Relaxed crystal structures

ZrCrGe (P4/nmm), relaxed in r2SCAN:
{"group": "P4/nmm", "origin": 2, "cell": {"a": 3.808, "c": 7.162}, "sites": [["Zr", "2c", 0.25, 0.25, 0.6457], ["Cr", "2a", 0.75, 0.25, 0], ["Ge", "2c", 0.25, 0.25, 0.2532]]}
